Relaxed structures from a DFT study of interstitial Li at the coherent twin boundary on (111) in SiC (F-43m)

They can include metastable forms and reference structures, such as a clean host or a free molecule. Learned potentials proposed many of the starting structures, and made any amorphous part.

A guest at one site (C168LiSi168, charge +1), relaxed in r2SCAN:
337
Lattice="9.2414 -5.3355 0 0 10.671 0 0 0 35.2273" pbc="T T T"
C 7.702 -2.668 1.876
C 3.08 0 1.873
C 6.178 0.003 1.866
C 1.529 2.681 1.866
C 4.632 2.681 1.866
C 7.7 2.667 1.876
C 0 5.336 1.874
C 3.08 5.337 1.876
C 6.161 5.336 1.874
C 9.224 5.339 1.866
C 1.534 7.987 1.866
C 4.627 7.987 1.866
Si 9.238 -3.555 2.502
Si 4.68 -0.923 2.454
Si 7.712 -0.892 2.503
Si 3.08 1.847 2.454
Si 6.164 1.781 2.502
Si 9.234 1.771 2.503
Si 7.691 4.444 2.503
Si 1.537 4.457 2.503
Si 4.624 4.457 2.503
Si 3.08 7.11 2.502
Si 6.168 7.106 2.503
Si 1.481 9.748 2.454
Li 3.08 0 3.764
C 9.224 -3.547 4.394
C 4.623 -0.891 4.396
C 7.698 -0.885 4.393
C 3.08 1.782 4.396
C 6.178 1.789 4.394
C 1.538 4.441 4.393
C 4.623 4.441 4.393
C 7.704 4.451 4.393
C 0.005 7.115 4.393
C 3.08 7.094 4.394
C 6.155 7.115 4.393
C 1.538 9.78 4.395
Si 6.168 -1.783 5.031
Si 9.235 -1.77 5.03
Si 7.712 0.89 5.03
Si 3.08 3.565 5.031
Si 6.167 3.566 5.03
Si 9.234 3.553 5.031
Si 1.536 6.215 5.03
Si 4.625 6.215 5.03
Si 7.691 6.226 5.03
Si 1.481 0.924 5.076
Si 4.68 0.924 5.076
Si 3.08 8.824 5.076
C 7.699 -4.446 6.912
C 6.159 -1.778 6.912
C 9.24 -1.777 6.912
C 1.534 0.893 6.93
C 4.627 0.893 6.93
C 7.703 0.89 6.912
C 3.08 3.555 6.912
C 6.162 3.558 6.912
C 1.54 6.223 6.912
C 4.621 6.223 6.912
C 0.001 8.893 6.912
C 3.08 8.886 6.93
Si 7.701 -2.668 7.553
Si 3.08 0 7.558
Si 6.17 -0.002 7.561
Si 1.538 2.677 7.561
Si 4.623 2.677 7.561
Si 7.701 2.668 7.553
Si 0 5.336 7.554
Si 3.08 5.336 7.553
Si 6.161 5.336 7.554
Si 9.233 5.333 7.561
Si 1.534 7.997 7.561
Si 4.627 7.997 7.561
C 4.622 -2.669 9.442
C 7.701 -2.668 9.439
C 3.08 0 9.439
C 6.162 -0.001 9.442
C 1.54 2.67 9.442
C 4.621 2.67 9.442
C 7.701 2.668 9.439
C 0 5.336 9.439
C 3.08 5.336 9.439
C 6.161 5.336 9.439
C 9.24 5.335 9.442
C 1.538 8.003 9.442
Si 7.7 -4.446 10.074
Si 3.08 -1.779 10.073
Si 6.162 -1.779 10.075
Si 9.24 -1.777 10.074
Si 1.539 0.89 10.073
Si 4.621 0.89 10.073
Si 7.702 0.89 10.074
Si 3.08 3.559 10.075
Si 6.162 3.558 10.074
Si 9.24 3.556 10.075
Si 1.54 6.224 10.074
Si 4.621 6.224 10.074
C 7.701 -4.446 11.953
C 3.08 -1.778 11.952
C 6.161 -1.778 11.953
C 1.54 0.889 11.952
C 4.62 0.889 11.952
C 7.701 0.89 11.953
C -0.001 3.557 11.953
C 3.08 3.558 11.953
C 6.161 3.557 11.953
C 1.54 6.225 11.953
C 4.62 6.225 11.953
C 0 8.893 11.953
Si 6.161 -3.557 12.586
Si 1.54 -0.889 12.586
Si 4.621 -0.889 12.586
Si 7.701 -0.889 12.586
Si 0 1.779 12.586
Si 3.08 1.779 12.586
Si 6.161 1.779 12.586
Si 1.54 4.446 12.586
Si 4.621 4.446 12.586
Si 7.701 4.447 12.586
Si 0 7.114 12.586
Si 3.08 7.114 12.586
C 6.161 -3.557 14.467
C 1.54 -0.889 14.466
C 4.62 -0.889 14.466
C 7.701 -0.889 14.467
C 0 1.779 14.466
C 3.08 1.779 14.466
C 6.161 1.779 14.466
C 1.54 4.446 14.467
C 4.621 4.446 14.467
C 7.701 4.447 14.467
C 0 7.114 14.467
C 3.08 7.114 14.466
Si 4.62 -2.668 15.098
Si 7.701 -2.668 15.098
Si 0 0 15.098
Si 3.08 0 15.098
Si 6.161 0 15.098
Si 1.54 2.668 15.098
Si 4.62 2.668 15.098
Si 7.701 2.668 15.098
Si 0 5.336 15.098
Si 3.08 5.336 15.098
Si 6.161 5.336 15.098
Si 1.54 8.004 15.098
C 4.62 -2.668 16.98
C 7.701 -2.668 16.98
C 0 0 16.98
C 3.08 0 16.98
C 6.161 0 16.98
C 1.54 2.668 16.98
C 4.62 2.668 16.98
C 7.701 2.668 16.98
C 0 5.336 16.98
C 3.08 5.336 16.98
C 6.161 5.336 16.98
C 1.54 8.004 16.98
Si 7.701 -4.446 17.61
Si 3.08 -1.778 17.61
Si 6.161 -1.778 17.61
Si 1.54 0.889 17.61
Si 4.62 0.889 17.61
Si 7.701 0.889 17.61
Si 0 3.557 17.61
Si 3.08 3.557 17.61
Si 6.161 3.557 17.61
Si 1.54 6.225 17.61
Si 4.62 6.225 17.61
Si 0 8.893 17.61
C 7.701 -4.446 19.494
C 3.08 -1.778 19.494
C 6.161 -1.778 19.494
C 1.54 0.889 19.494
C 4.62 0.889 19.494
C 7.701 0.889 19.494
C 0 3.557 19.494
C 3.08 3.557 19.494
C 6.161 3.557 19.494
C 1.54 6.225 19.494
C 4.62 6.225 19.494
C 0 8.893 19.494
Si 6.161 -3.557 20.122
Si 1.54 -0.889 20.122
Si 4.62 -0.889 20.122
Si 7.701 -0.889 20.122
Si 0 1.779 20.122
Si 3.08 1.779 20.122
Si 6.161 1.779 20.122
Si 1.54 4.446 20.122
Si 4.62 4.446 20.122
Si 7.701 4.446 20.122
Si 0 7.114 20.122
Si 3.08 7.114 20.122
C 6.161 -3.557 22.008
C 1.54 -0.889 22.008
C 4.62 -0.889 22.008
C 7.701 -0.889 22.008
C 0 1.779 22.008
C 3.08 1.779 22.008
C 6.161 1.779 22.008
C 1.54 4.446 22.008
C 4.62 4.446 22.008
C 7.701 4.446 22.008
C 0 7.114 22.008
C 3.08 7.114 22.008
Si 4.62 -2.668 22.633
Si 7.701 -2.668 22.633
Si 0 0 22.633
Si 3.08 0 22.633
Si 6.161 0 22.633
Si 1.54 2.668 22.633
Si 4.62 2.668 22.633
Si 7.701 2.668 22.633
Si 0 5.336 22.633
Si 3.08 5.336 22.633
Si 6.161 5.336 22.633
Si 1.54 8.003 22.633
C 4.62 -2.668 24.521
C 7.701 -2.668 24.521
C 0 0 24.521
C 3.08 0 24.521
C 6.161 0 24.521
C 1.54 2.668 24.521
C 4.62 2.668 24.521
C 7.701 2.668 24.521
C 0 5.336 24.521
C 3.08 5.336 24.521
C 6.161 5.336 24.521
C 1.54 8.003 24.521
Si 7.701 -4.446 25.149
Si 3.08 -1.778 25.149
Si 6.161 -1.778 25.149
Si 1.54 0.889 25.149
Si 4.62 0.889 25.149
Si 7.701 0.889 25.149
Si 0 3.557 25.149
Si 3.08 3.557 25.149
Si 6.161 3.557 25.149
Si 1.54 6.225 25.149
Si 4.62 6.225 25.149
Si 0 8.893 25.149
C 7.701 -4.446 27.044
C 3.08 -1.778 27.044
C 6.161 -1.778 27.044
C 1.54 0.889 27.044
C 4.62 0.889 27.044
C 7.701 0.889 27.044
C 0 3.557 27.044
C 3.08 3.557 27.044
C 6.161 3.557 27.044
C 1.54 6.225 27.044
C 4.62 6.225 27.044
C 0 8.893 27.044
Si 4.62 -2.668 27.664
Si 7.701 -2.668 27.664
Si 0 0 27.664
Si 3.08 0 27.664
Si 6.161 0 27.664
Si 1.54 2.668 27.664
Si 4.62 2.668 27.664
Si 7.701 2.668 27.664
Si 0 5.336 27.664
Si 3.08 5.336 27.664
Si 6.161 5.336 27.664
Si 1.54 8.003 27.664
C 4.62 -2.668 29.556
C 7.701 -2.668 29.556
C 0 0 29.556
C 3.08 0 29.556
C 6.161 0 29.556
C 1.54 2.668 29.556
C 4.62 2.668 29.556
C 7.701 2.668 29.556
C 0 5.336 29.555
C 3.08 5.336 29.556
C 6.161 5.336 29.555
C 1.54 8.004 29.556
Si 6.161 -3.557 30.176
Si 1.54 -0.889 30.177
Si 4.621 -0.889 30.177
Si 7.701 -0.889 30.176
Si 0 1.779 30.177
Si 3.08 1.779 30.177
Si 6.161 1.779 30.177
Si 1.54 4.446 30.176
Si 4.621 4.446 30.176
Si 7.701 4.446 30.176
Si 0 7.114 30.176
Si 3.08 7.114 30.177
C 6.16 -3.557 32.07
C 1.54 -0.889 32.071
C 4.621 -0.889 32.071
C 7.701 -0.889 32.07
C 0 1.779 32.071
C 3.08 1.779 32.071
C 6.161 1.779 32.071
C 1.54 4.446 32.07
C 4.621 4.446 32.07
C 7.701 4.447 32.07
C 0.001 7.114 32.07
C 3.08 7.114 32.071
Si 7.7 -4.446 32.689
Si 3.08 -1.779 32.689
Si 6.161 -1.779 32.689
Si 9.24 -1.778 32.689
Si 1.54 0.889 32.689
Si 4.621 0.889 32.689
Si 7.702 0.89 32.689
Si 3.08 3.558 32.689
Si 6.162 3.558 32.689
Si 1.54 6.223 32.689
Si 4.621 6.223 32.689
Si -0.001 8.892 32.689
C 7.699 -4.445 34.583
C 6.161 -1.779 34.585
C 9.239 -1.777 34.583
C 1.539 0.89 34.588
C 4.622 0.89 34.588
C 7.704 0.891 34.583
C 3.08 3.557 34.585
C 6.164 3.558 34.583
C 1.54 6.222 34.583
C 4.62 6.222 34.583
C 0 8.892 34.585
C 3.08 8.891 34.588
Si 7.701 -2.668 35.207
Si 3.08 0 35.198
Si 6.167 0.001 35.197
Si 1.536 2.673 35.197
Si 4.625 2.673 35.197
Si 7.701 2.668 35.207
Si 0 5.336 35.206
Si 3.08 5.336 35.207
Si 6.161 5.336 35.206
Si 9.235 5.337 35.197
Si 1.538 7.997 35.197
Si 4.623 7.997 35.197

A guest at one site (C168LiSi168, charge +1), relaxed in r2SCAN:
337
Lattice="9.2414 -5.3355 0 0 10.671 0 0 0 35.2273" pbc="T T T"
C 4.621 -2.668 1.878
C 7.702 -2.668 1.879
C 0 0 1.879
C 3.081 0 1.879
C 6.161 0 1.878
C 1.54 2.667 1.879
C 4.621 2.668 1.878
C 7.702 2.668 1.879
C 0 5.336 1.878
C 3.081 5.335 1.878
C 6.161 5.335 1.879
C 1.54 8.003 1.879
Si 6.161 -3.557 2.499
Si 1.54 -0.889 2.499
Si 4.621 -0.889 2.498
Si 7.701 -0.889 2.498
Si 0 1.778 2.499
Si 3.081 1.778 2.499
Si 6.161 1.778 2.498
Si 1.541 4.446 2.498
Si 4.621 4.446 2.498
Si 7.702 4.446 2.499
Si 0 7.114 2.499
Si 3.081 7.114 2.498
C 6.161 -3.557 4.394
C 1.54 -0.889 4.394
C 4.621 -0.889 4.392
C 7.701 -0.89 4.392
C 0 1.778 4.394
C 3.081 1.778 4.394
C 6.162 1.778 4.392
C 1.541 4.446 4.392
C 4.621 4.447 4.392
C 7.702 4.446 4.394
C 0 7.114 4.394
C 3.08 7.114 4.392
Si 7.701 -4.446 5.012
Si 3.082 -1.779 5.01
Si 6.16 -1.778 5.011
Si 1.541 0.889 5.012
Si 4.622 0.89 5.011
Si 7.701 0.888 5.011
Si 0 3.558 5.01
Si 3.082 3.558 5.011
Si 6.16 3.556 5.01
Si 1.541 6.223 5.011
Si 4.62 6.225 5.011
Si 0 8.892 5.012
C 7.7 -4.446 6.911
C 3.083 -1.78 6.905
C 6.159 -1.777 6.905
C 1.542 0.89 6.911
C 4.623 0.89 6.905
C 7.701 0.887 6.905
C 0 3.559 6.905
C 3.082 3.558 6.905
C 6.159 3.556 6.905
C 1.541 6.223 6.905
C 4.619 6.225 6.905
C 0 8.891 6.911
Si 4.622 -2.668 7.533
Si 7.7 -2.661 7.524
Si 0 0 7.524
Si 3.088 -0.002 7.524
Si 6.161 0 7.532
Si 1.542 2.675 7.524
Si 4.62 2.667 7.533
Si 7.696 2.663 7.524
Si 0 5.337 7.533
Si 3.081 5.335 7.532
Si 6.154 5.333 7.524
Si 1.546 7.998 7.524
C 4.62 -2.668 9.433
C 7.696 -2.651 9.424
C 0 0 9.431
C 3.098 -0.004 9.424
C 6.161 0 9.432
C 1.546 2.684 9.424
C 4.621 2.668 9.433
C 7.69 2.655 9.424
C 0 5.335 9.433
C 3.081 5.335 9.432
C 6.144 5.332 9.424
C 1.552 7.99 9.424
Si 7.643 -4.413 10.009
Si 1.599 0.923 10.009
Si 0 8.825 10.009
Si 3.085 -1.781 10.058
Si 6.154 -1.771 10.059
Si 4.631 0.891 10.059
Si 7.698 0.879 10.059
Si 0 3.561 10.058
Si 3.088 3.565 10.059
Si 6.157 3.555 10.058
Si 1.544 6.215 10.059
Si 4.611 6.227 10.059
Li 0 0 11.322
C 7.698 -4.445 11.949
C 3.098 -1.789 11.949
C 6.167 -1.779 11.948
C 1.543 0.891 11.949
C 4.618 0.885 11.948
C 7.699 0.894 11.948
C 6.143 3.547 11.949
C 0 3.577 11.949
C 3.075 3.556 11.948
C 1.543 6.23 11.948
C 4.624 6.22 11.948
C 0 8.889 11.949
Si 6.154 -3.553 12.587
Si 1.6 -0.924 12.631
Si 4.632 -0.89 12.587
Si 7.697 -0.88 12.587
Si 0 1.847 12.631
Si 3.088 1.782 12.587
Si 6.155 1.77 12.587
Si 4.61 4.445 12.587
Si 7.642 4.412 12.631
Si 1.545 4.456 12.587
Si 0 7.106 12.587
Si 3.087 7.105 12.586
C 6.163 -3.558 14.468
C 1.547 -0.893 14.486
C 4.623 -0.89 14.469
C 7.701 -0.888 14.469
C 0 1.785 14.486
C 3.079 1.777 14.468
C 6.16 1.777 14.469
C 1.541 4.448 14.469
C 4.619 4.446 14.469
C 7.695 4.443 14.486
C 0 7.116 14.468
C 3.082 7.113 14.469
Si 4.621 -2.668 15.105
Si 7.695 -2.662 15.113
Si 0 0 15.109
Si 3.089 0.002 15.113
Si 6.161 0 15.107
Si 1.547 2.674 15.113
Si 4.621 2.668 15.105
Si 7.699 2.659 15.113
Si 0 5.335 15.105
Si 3.081 5.335 15.107
Si 6.152 5.338 15.113
Si 1.543 7.994 15.113
C 4.621 -2.668 16.985
C 7.7 -2.667 16.989
C 0 0 16.985
C 3.082 0.001 16.989
C 6.161 0 16.986
C 1.542 2.669 16.988
C 4.621 2.668 16.985
C 7.701 2.666 16.989
C 0 5.336 16.985
C 3.081 5.335 16.986
C 6.159 5.336 16.989
C 1.541 8.001 16.988
Si 7.7 -4.446 17.621
Si 3.082 -1.779 17.621
Si 6.16 -1.778 17.622
Si 1.541 0.89 17.621
Si 4.622 0.89 17.622
Si 7.701 0.887 17.622
Si 0 3.558 17.621
Si 3.082 3.558 17.622
Si 6.16 3.556 17.621
Si 1.54 6.223 17.622
Si 4.619 6.225 17.622
Si 0 8.891 17.621
C 7.701 -4.446 19.5
C 3.081 -1.779 19.501
C 6.161 -1.778 19.501
C 1.54 0.889 19.5
C 4.621 0.889 19.501
C 7.701 0.889 19.501
C 0 3.557 19.501
C 3.081 3.557 19.501
C 6.161 3.557 19.501
C 1.54 6.224 19.501
C 4.62 6.225 19.501
C 0 8.893 19.5
Si 6.161 -3.557 20.133
Si 1.541 -0.889 20.133
Si 4.621 -0.889 20.134
Si 7.701 -0.89 20.134
Si 0 1.778 20.133
Si 3.081 1.779 20.133
Si 6.161 1.778 20.134
Si 1.541 4.446 20.134
Si 4.621 4.446 20.134
Si 7.701 4.446 20.133
Si 0 7.114 20.133
Si 3.08 7.114 20.134
C 6.161 -3.557 22.014
C 1.54 -0.889 22.014
C 4.621 -0.889 22.015
C 7.701 -0.889 22.015
C 0 1.778 22.014
C 3.081 1.778 22.014
C 6.161 1.778 22.015
C 1.54 4.446 22.015
C 4.621 4.446 22.015
C 7.701 4.446 22.014
C 0 7.114 22.014
C 3.081 7.114 22.015
Si 4.621 -2.668 22.645
Si 7.701 -2.668 22.645
Si 0 0 22.645
Si 3.081 0 22.645
Si 6.161 0 22.645
Si 1.54 2.668 22.645
Si 4.621 2.668 22.645
Si 7.701 2.668 22.645
Si 0 5.335 22.645
Si 3.081 5.335 22.645
Si 6.161 5.335 22.645
Si 1.54 8.003 22.645
C 4.621 -2.668 24.527
C 7.701 -2.668 24.527
C 0 0 24.527
C 3.081 0 24.527
C 6.161 0 24.527
C 1.54 2.668 24.527
C 4.621 2.668 24.527
C 7.701 2.668 24.527
C 0 5.335 24.527
C 3.081 5.335 24.527
C 6.161 5.335 24.527
C 1.54 8.003 24.527
Si 7.701 -4.446 25.161
Si 3.081 -1.779 25.161
Si 6.161 -1.779 25.161
Si 1.54 0.889 25.161
Si 4.621 0.889 25.161
Si 7.701 0.889 25.161
Si 0 3.557 25.161
Si 3.081 3.557 25.161
Si 6.161 3.557 25.161
Si 1.54 6.225 25.161
Si 4.621 6.225 25.161
Si 0 8.892 25.161
C 7.701 -4.446 27.051
C 3.081 -1.779 27.051
C 6.161 -1.779 27.051
C 1.54 0.889 27.051
C 4.621 0.889 27.051
C 7.701 0.889 27.051
C 0 3.557 27.051
C 3.081 3.557 27.051
C 6.161 3.557 27.051
C 1.541 6.225 27.051
C 4.621 6.225 27.051
C 0 8.892 27.051
Si 4.621 -2.668 27.677
Si 7.701 -2.668 27.677
Si 0 0 27.677
Si 3.081 0 27.677
Si 6.161 0 27.677
Si 1.541 2.668 27.677
Si 4.621 2.668 27.677
Si 7.701 2.668 27.677
Si 0 5.335 27.677
Si 3.081 5.335 27.677
Si 6.161 5.335 27.677
Si 1.541 8.003 27.677
C 4.621 -2.668 29.563
C 7.701 -2.668 29.563
C 0 0 29.563
C 3.081 0 29.563
C 6.161 0 29.563
C 1.541 2.668 29.563
C 4.621 2.668 29.563
C 7.701 2.668 29.563
C 0 5.335 29.563
C 3.081 5.335 29.563
C 6.161 5.335 29.563
C 1.541 8.003 29.563
Si 6.161 -3.557 30.189
Si 1.541 -0.889 30.189
Si 4.621 -0.889 30.189
Si 7.701 -0.889 30.189
Si 0 1.778 30.189
Si 3.081 1.778 30.189
Si 6.161 1.778 30.189
Si 1.541 4.446 30.189
Si 4.621 4.446 30.189
Si 7.701 4.446 30.189
Si 0 7.114 30.189
Si 3.081 7.114 30.189
C 6.161 -3.557 32.077
C 1.541 -0.889 32.077
C 4.621 -0.889 32.077
C 7.701 -0.889 32.077
C 0 1.778 32.077
C 3.081 1.778 32.077
C 6.161 1.778 32.077
C 1.541 4.446 32.077
C 4.621 4.446 32.077
C 7.701 4.446 32.077
C 0 7.114 32.077
C 3.081 7.114 32.077
Si 7.702 -4.446 32.701
Si 3.081 -1.779 32.701
Si 6.161 -1.779 32.701
Si 1.541 0.889 32.701
Si 4.621 0.889 32.701
Si 7.701 0.889 32.701
Si 0 3.557 32.701
Si 3.081 3.557 32.701
Si 6.161 3.557 32.701
Si 1.541 6.225 32.701
Si 4.621 6.225 32.701
Si 0 8.892 32.701
C 7.702 -4.446 34.592
C 3.081 -1.779 34.592
C 6.161 -1.779 34.591
C 1.54 0.889 34.592
C 4.621 0.889 34.591
C 7.701 0.889 34.591
C 0 3.557 34.592
C 3.081 3.557 34.591
C 6.161 3.557 34.592
C 1.541 6.225 34.591
C 4.621 6.225 34.591
C 0 8.892 34.592
Si 4.621 -2.668 35.214
Si 7.702 -2.668 35.214
Si 0 0 35.214
Si 3.081 0 35.214
Si 6.161 0 35.213
Si 1.54 2.668 35.214
Si 4.621 2.668 35.214
Si 7.702 2.668 35.214
Si 0 5.336 35.214
Si 3.081 5.335 35.213
Si 6.161 5.335 35.214
Si 1.541 8.003 35.214

A guest at one site (C168LiSi168, charge +1), relaxed in r2SCAN:
337
Lattice="9.2414 -5.3355 0 0 10.671 0 0 0 35.2273" pbc="T T T"
C 4.621 -2.668 1.879
C 7.701 -2.668 1.879
C 0.002 0 1.877
C 3.081 0 1.878
C 6.16 0 1.877
C 1.541 2.667 1.878
C 4.621 2.667 1.878
C 7.702 2.668 1.879
C 0 5.335 1.879
C 3.081 5.333 1.877
C 6.162 5.335 1.879
C 1.541 8.003 1.879
Si 6.161 -3.557 2.499
Si 1.541 -0.889 2.497
Si 4.621 -0.889 2.497
Si 7.699 -0.888 2.495
Si 0.001 1.778 2.497
Si 3.081 1.778 2.497
Si 6.161 1.778 2.497
Si 1.541 4.446 2.497
Si 4.621 4.446 2.497
Si 7.704 4.447 2.495
Si 0 7.114 2.499
Si 3.081 7.111 2.495
C 6.161 -3.557 4.395
C 1.542 -0.89 4.395
C 4.619 -0.89 4.395
C 7.695 -0.886 4.389
C 0.001 1.78 4.395
C 3.081 1.778 4.394
C 6.161 1.78 4.395
C 1.54 4.445 4.395
C 4.622 4.445 4.395
C 7.708 4.45 4.389
C 0 7.114 4.395
C 3.081 7.106 4.389
Si 7.702 -4.445 5.015
Si 6.159 -1.779 5.015
Si 9.231 -1.773 4.997
Si 1.542 0.89 5.011
Si 4.62 0.89 5.011
Si 7.701 0.891 5.015
Si 3.081 3.555 5.011
Si 6.172 3.563 4.997
Si 1.539 6.223 5.015
Si 4.622 6.223 5.015
Si 0.003 8.892 5.015
Si 3.081 8.88 4.997
C 7.707 -4.441 6.909
C 6.154 -1.777 6.909
C 9.205 -1.757 6.89
C 1.548 0.893 6.919
C 4.614 0.893 6.919
C 7.696 0.894 6.909
C 3.081 3.549 6.919
C 6.199 3.578 6.89
C 1.538 6.217 6.909
C 4.623 6.217 6.909
C 3.081 8.849 6.89
C 0.008 8.894 6.909
Si 7.686 -2.667 7.543
Si 3.081 -0.087 7.487
Si 6.163 -0.002 7.545
Si 9.233 0.012 7.543
Si 1.466 2.71 7.487
Si 4.696 2.71 7.487
Si 7.717 2.668 7.543
Si 3.081 5.338 7.545
Si 6.17 5.348 7.543
Si 9.24 5.334 7.545
Si 1.534 7.989 7.543
Si 4.628 7.989 7.543
Li 3.081 1.778 8.661
C 4.622 -2.664 9.436
C 7.705 -2.671 9.436
C 3.081 -0.003 9.431
C 6.177 -0.009 9.44
C 1.539 2.668 9.431
C 4.623 2.668 9.431
C 7.699 2.664 9.436
C 0.005 5.334 9.436
C 6.157 5.334 9.436
C 9.227 5.326 9.439
C 3.081 5.352 9.44
C 1.54 8.007 9.436
Si 6.167 -1.786 10.073
Si 9.237 -1.776 10.073
Si 1.492 0.861 10.108
Si 4.67 0.861 10.108
Si 7.71 0.888 10.073
Si 9.237 3.55 10.073
Si 3.081 3.613 10.108
Si 6.166 3.559 10.073
Si 1.537 6.232 10.073
Si 4.625 6.232 10.073
Si 7.693 6.223 10.073
Si 3.081 8.886 10.073
C 3.081 -1.777 11.952
C 6.162 -1.78 11.954
C 1.537 0.887 11.966
C 4.625 0.887 11.967
C 7.703 0.889 11.954
C 0.002 3.556 11.952
C 3.081 3.561 11.966
C 6.16 3.556 11.952
C 1.54 6.226 11.954
C 4.622 6.226 11.954
C 7.7 6.224 11.954
C 0 8.891 11.954
Si 6.161 -3.558 12.592
Si 9.235 -3.555 12.596
Si 4.623 -0.897 12.596
Si 7.702 -0.89 12.59
Si 3.081 1.778 12.593
Si 6.169 1.78 12.596
Si 7.702 4.446 12.59
Si 1.536 4.451 12.596
Si 4.627 4.451 12.596
Si 0.001 7.114 12.592
Si 3.081 7.113 12.59
Si 1.539 9.774 12.596
C 6.162 -3.557 14.471
C 4.621 -0.891 14.472
C 7.702 -0.89 14.469
C -0.001 1.779 14.472
C 3.081 1.778 14.469
C 6.163 1.779 14.472
C 1.54 4.447 14.472
C 4.622 4.447 14.472
C 7.702 4.446 14.469
C 0.001 7.114 14.471
C 3.081 7.114 14.469
C 1.541 9.78 14.472
Si 7.701 -2.668 15.106
Si 0 -0.001 15.105
Si 3.081 -0.001 15.105
Si 6.162 -0.001 15.105
Si 1.54 2.668 15.105
Si 4.622 2.668 15.105
Si 7.703 2.668 15.106
Si -0.001 5.336 15.106
Si 3.081 5.336 15.105
Si 6.163 5.336 15.106
Si 1.541 8.002 15.106
Si 4.621 8.001 15.106
C 4.621 -2.669 16.985
C 7.702 -2.668 16.985
C 0 -0.001 16.985
C 3.081 0 16.984
C 6.162 -0.001 16.985
C 1.541 2.667 16.984
C 4.621 2.667 16.984
C 7.702 2.668 16.985
C 0 5.335 16.985
C 3.081 5.335 16.985
C 6.162 5.335 16.985
C 1.541 8.003 16.985
Si 7.702 -4.447 17.618
Si 3.081 -1.779 17.618
Si 6.161 -1.779 17.618
Si 1.541 0.889 17.617
Si 4.621 0.889 17.617
Si 7.702 0.889 17.618
Si 0 3.557 17.618
Si 3.081 3.557 17.617
Si 6.162 3.557 17.618
Si 1.541 6.224 17.618
Si 4.621 6.224 17.618
Si 0.001 8.892 17.618
C 7.702 -4.447 19.499
C 3.081 -1.779 19.499
C 6.161 -1.779 19.499
C 1.541 0.889 19.499
C 4.621 0.889 19.499
C 7.702 0.889 19.499
C 0.001 3.557 19.499
C 3.081 3.557 19.499
C 6.161 3.557 19.499
C 1.541 6.224 19.499
C 4.621 6.224 19.499
C 0.001 8.892 19.499
Si 6.161 -3.557 20.13
Si 1.541 -0.89 20.13
Si 4.621 -0.89 20.13
Si 7.702 -0.89 20.13
Si 0.001 1.778 20.13
Si 3.081 1.778 20.13
Si 6.161 1.778 20.13
Si 1.541 4.446 20.13
Si 4.621 4.446 20.13
Si 7.702 4.446 20.13
Si 0.001 7.114 20.13
Si 3.081 7.114 20.13
C 6.161 -3.557 22.013
C 1.541 -0.89 22.013
C 4.621 -0.89 22.013
C 7.702 -0.89 22.013
C 0.001 1.778 22.013
C 3.081 1.778 22.013
C 6.161 1.778 22.013
C 1.541 4.446 22.013
C 4.621 4.446 22.013
C 7.702 4.446 22.013
C 0.001 7.114 22.013
C 3.081 7.114 22.013
Si 4.621 -2.668 22.642
Si 7.702 -2.668 22.642
Si 0.001 0 22.642
Si 3.081 0 22.642
Si 6.161 0 22.642
Si 1.541 2.667 22.642
Si 4.621 2.667 22.642
Si 7.702 2.667 22.642
Si 0.001 5.335 22.642
Si 3.081 5.335 22.642
Si 6.161 5.335 22.642
Si 1.541 8.003 22.642
C 4.621 -2.668 24.526
C 7.702 -2.668 24.526
C 0.001 0 24.526
C 3.081 0 24.526
C 6.161 0 24.526
C 1.541 2.667 24.526
C 4.621 2.667 24.526
C 7.702 2.667 24.526
C 0.001 5.335 24.526
C 3.081 5.335 24.526
C 6.161 5.335 24.526
C 1.541 8.003 24.526
Si 7.702 -4.447 25.158
Si 3.081 -1.779 25.158
Si 6.161 -1.779 25.158
Si 1.541 0.889 25.158
Si 4.621 0.889 25.158
Si 7.702 0.889 25.158
Si 0.001 3.557 25.158
Si 3.081 3.557 25.158
Si 6.161 3.557 25.158
Si 1.541 6.224 25.158
Si 4.621 6.224 25.158
Si 0.001 8.892 25.158
C 7.702 -4.447 27.05
C 3.081 -1.779 27.05
C 6.161 -1.779 27.05
C 1.541 0.889 27.05
C 4.621 0.889 27.05
C 7.702 0.889 27.05
C 0 3.557 27.05
C 3.081 3.557 27.05
C 6.161 3.557 27.05
C 1.541 6.224 27.05
C 4.621 6.224 27.05
C 0 8.892 27.05
Si 4.621 -2.668 27.674
Si 7.702 -2.668 27.674
Si 0 0 27.674
Si 3.081 0 27.674
Si 6.161 0 27.674
Si 1.541 2.667 27.674
Si 4.621 2.667 27.674
Si 7.702 2.667 27.674
Si 0 5.335 27.674
Si 3.081 5.335 27.674
Si 6.161 5.335 27.674
Si 1.541 8.003 27.674
C 4.621 -2.668 29.562
C 7.702 -2.668 29.562
C 0 0 29.562
C 3.081 -0.001 29.562
C 6.161 0 29.562
C 1.541 2.667 29.562
C 4.621 2.667 29.562
C 7.702 2.667 29.562
C 0 5.335 29.562
C 3.081 5.335 29.562
C 6.161 5.335 29.562
C 1.541 8.003 29.562
Si 6.161 -3.557 30.186
Si 1.541 -0.89 30.186
Si 4.621 -0.89 30.186
Si 7.702 -0.89 30.186
Si 0 1.778 30.186
Si 3.081 1.778 30.186
Si 6.161 1.778 30.186
Si 1.541 4.446 30.186
Si 4.621 4.446 30.186
Si 7.702 4.446 30.186
Si 0 7.114 30.186
Si 3.081 7.114 30.186
C 6.161 -3.557 32.077
C 1.541 -0.89 32.077
C 4.621 -0.89 32.077
C 7.701 -0.89 32.077
C 0 1.778 32.077
C 3.081 1.778 32.076
C 6.161 1.778 32.077
C 1.541 4.446 32.077
C 4.621 4.446 32.077
C 7.702 4.446 32.077
C 0 7.114 32.077
C 3.081 7.114 32.077
Si 7.701 -4.447 32.699
Si 3.081 -1.779 32.699
Si 6.161 -1.779 32.699
Si 1.541 0.889 32.698
Si 4.621 0.889 32.698
Si 7.702 0.889 32.699
Si 0 3.557 32.699
Si 3.081 3.556 32.698
Si 6.161 3.557 32.699
Si 1.541 6.224 32.699
Si 4.621 6.224 32.699
Si 0 8.892 32.699
C 7.702 -4.447 34.591
C 3.081 -1.779 34.591
C 6.161 -1.779 34.591
C 1.541 0.889 34.59
C 4.621 0.889 34.59
C 7.701 0.889 34.591
C 0 3.557 34.591
C 3.081 3.556 34.59
C 6.161 3.557 34.591
C 1.541 6.224 34.591
C 4.621 6.224 34.591
C 0 8.892 34.591
Si 4.621 -2.668 35.212
Si 7.701 -2.668 35.212
Si 0.001 0 35.21
Si 3.081 0 35.211
Si 6.161 0 35.21
Si 1.541 2.667 35.211
Si 4.621 2.667 35.211
Si 7.702 2.667 35.212
Si 0 5.335 35.212
Si 3.081 5.334 35.21
Si 6.161 5.335 35.212
Si 1.54 8.003 35.212
